Relaxed surfaces of SbKNa2 (Fm-3m)

Miller indices refer to the conventional cell with roughly a = 7.7 Å. A slab's termination, or an adsorbate's site, needn't be the most stable one. Unless it was free, the lattice is the bulk crystal's, which may come from another functional.

A (111) slab (8 K, 16 Na and 8 Sb atoms), relaxed in r2SCAN+rVV10:
32
Lattice="5.4227 0 0 0 9.3924 0 0 0 33.2705" pbc="T T F"
K 0 3.176 7.891
Na 0 6.606 8.871
Na 2.711 1.285 9.085
Sb 2.711 4.626 9.836
Sb 0 0.101 10.067
Na 2.711 7.777 10.686
Na 0 3.159 11.145
K 0 6.325 12.198
K 2.711 1.507 12.285
Na 2.711 4.709 13.275
Na 0 9.387 13.345
Sb 0 3.144 14.426
Sb 2.711 7.815 14.407
Na 0 6.272 15.528
Na 2.711 1.556 15.553
K 2.711 4.709 16.607
K 0 9.38 16.664
Na 0 3.141 17.718
Na 2.711 7.817 17.743
Sb 2.711 1.552 18.844
Sb 0 6.274 18.864
Na 2.711 4.702 19.926
Na 0 9.379 19.995
K 0 3.19 20.986
K 2.711 7.763 21.073
Na 2.711 1.538 22.126
Na 0 6.312 22.584
Sb 2.711 4.595 23.203
Sb 0 0.07 23.434
Na 0 3.412 24.185
Na 2.711 7.482 24.399
K 2.711 1.52 25.38

A (111) slab (4 K, 8 Na and 4 Sb atoms), relaxed in r2SCAN+rVV10 with the first 8 atoms held:
16
Lattice="5.4227 0 0 -2.7114 4.6962 0 0 0 32.1636" pbc="T T F"
Na 0 0 12.208
Sb 0 3.131 13.315
Na 2.711 1.565 14.421
K 0 0 15.528
Na 0 3.131 16.635
Sb 2.711 1.565 17.742
Na 0 0 18.849
K 0 3.131 19.956
Na 2.711 1.565 7.612
Sb 0 0 8.919
Na 0 3.131 9.338
K 2.711 1.565 11.026
Na 2.711 1.565 21.17
Sb 0 0 22.39
Na 0 3.131 23.102
K 2.711 1.565 24.788

A (331) slab (14 K, 28 Na and 14 Sb atoms), relaxed in r2SCAN+rVV10 with the first 22 atoms held:
56
Lattice="10.8454 0 0 2.7114 11.8185 0 0 0 27.8755" pbc="T T F"
Na 2.711 10.574 11.739
Na 8.134 10.574 11.739
Sb 5.423 8.708 12.178
Sb 10.845 8.708 12.178
Na 2.711 6.842 12.618
Na 8.134 6.842 12.618
K 5.423 4.976 13.058
K 10.845 4.976 13.058
Na 2.711 3.11 13.498
Na 8.134 3.11 13.498
Sb 5.423 1.244 13.938
Sb 10.845 1.244 13.938
Na 5.423 11.196 14.378
Na 10.845 11.196 14.378
K 2.711 9.33 14.817
K 8.134 9.33 14.817
Na 5.423 7.464 15.257
Na 10.845 7.464 15.257
Sb 2.711 5.598 15.697
Sb 8.134 5.598 15.697
Na 5.423 3.732 16.137
Na 10.845 3.732 16.137
Na 10.756 11.437 7.542
Na 5.373 10.884 7.591
K 5.76 3.495 7.803
Na 9.581 2.865 8.208
Na 2.457 2.161 8.357
Sb 5.269 0.155 8.636
Sb 10.862 0.129 8.663
K 2.578 8.418 9.414
K 8.232 8.438 9.404
Na 10.861 6.001 10.104
Na 5.417 6.235 10.227
Sb 2.773 4.487 10.399
Sb 8.099 4.483 10.377
K 8.099 0.516 10.949
Na 5.348 2.464 10.911
Na 10.961 2.469 10.963
K 2.719 0.335 11.121
K 2.704 2.153 16.755
Na 5.307 0.019 16.912
K 8.169 1.972 16.927
Na 0.075 0.024 16.965
Sb 5.361 9.82 17.476
Sb 10.88 9.823 17.498
Na 2.717 8.072 17.649
Na 8.119 8.306 17.772
K 5.556 5.889 18.462
K 10.748 5.869 18.471
Sb 11 2.333 19.24
Sb 5.406 2.359 19.213
Na 2.966 0.327 19.518
Na 9.399 11.442 19.668
K 13.219 10.812 20.073
Na 8.223 2.87 20.334
Na 2.761 3.423 20.285

A (110) slab (6 K, 12 Na and 6 Sb atoms), relaxed in r2SCAN+rVV10:
24
Lattice="5.4227 0 0 0 7.6689 0 0 0 29.1168" pbc="T T F"
K 0 3.834 7.615
Na 2.711 1.564 7.77
Na 2.711 6.104 7.77
Sb 0 0 7.939
Sb 2.711 3.834 10.342
Na 0 1.929 10.424
Na 0 5.74 10.424
K 2.711 0 10.631
K 0 3.834 13.133
Na 2.711 1.92 13.234
Na 2.711 5.749 13.234
Sb 0 0 13.252
Na 0 1.915 15.882
Sb 2.711 3.834 15.865
Na 0 5.754 15.882
K 2.711 0 15.984
K 0 3.834 18.486
Na 2.711 1.906 18.692
Na 2.711 5.763 18.692
Sb 0 0 18.774
Sb 2.711 3.834 21.178
Na 0 2.27 21.347
Na 0 5.399 21.347
K 2.711 0 21.502

A (100) slab (8 K, 16 Na and 8 Sb atoms), relaxed in r2SCAN+rVV10:
32
Lattice="7.6689 0 0 0 7.6689 0 0 0 30.8977" pbc="T T F"
Na 1.917 1.917 8.141
Na 1.917 5.752 8.141
K 4.454 0 9.28
K 7.05 3.834 9.28
Sb 0.148 0 9.69
Sb 3.687 3.834 9.69
Na 1.917 1.917 11.514
Na 1.917 5.752 11.514
Na 5.752 1.917 11.692
Na 5.752 5.752 11.692
K 0.085 0 13.532
Sb 3.869 0 13.526
K 3.75 3.834 13.532
Sb 7.634 3.834 13.526
Na 5.752 1.917 15.421
Na 5.752 5.752 15.421
Na 1.917 1.917 15.476
Na 1.917 5.752 15.476
Sb 0.035 0 17.372
K 3.919 0 17.366
Sb 3.8 3.834 17.372
K 7.584 3.834 17.366
Na 1.917 1.917 19.206
Na 1.917 5.752 19.206
Na 5.752 1.917 19.384
Na 5.752 5.752 19.384
Sb 3.982 0 21.208
Sb 7.521 3.834 21.208
K 0.619 0 21.618
K 3.215 3.834 21.618
Na 5.752 1.917 22.757
Na 5.752 5.752 22.757
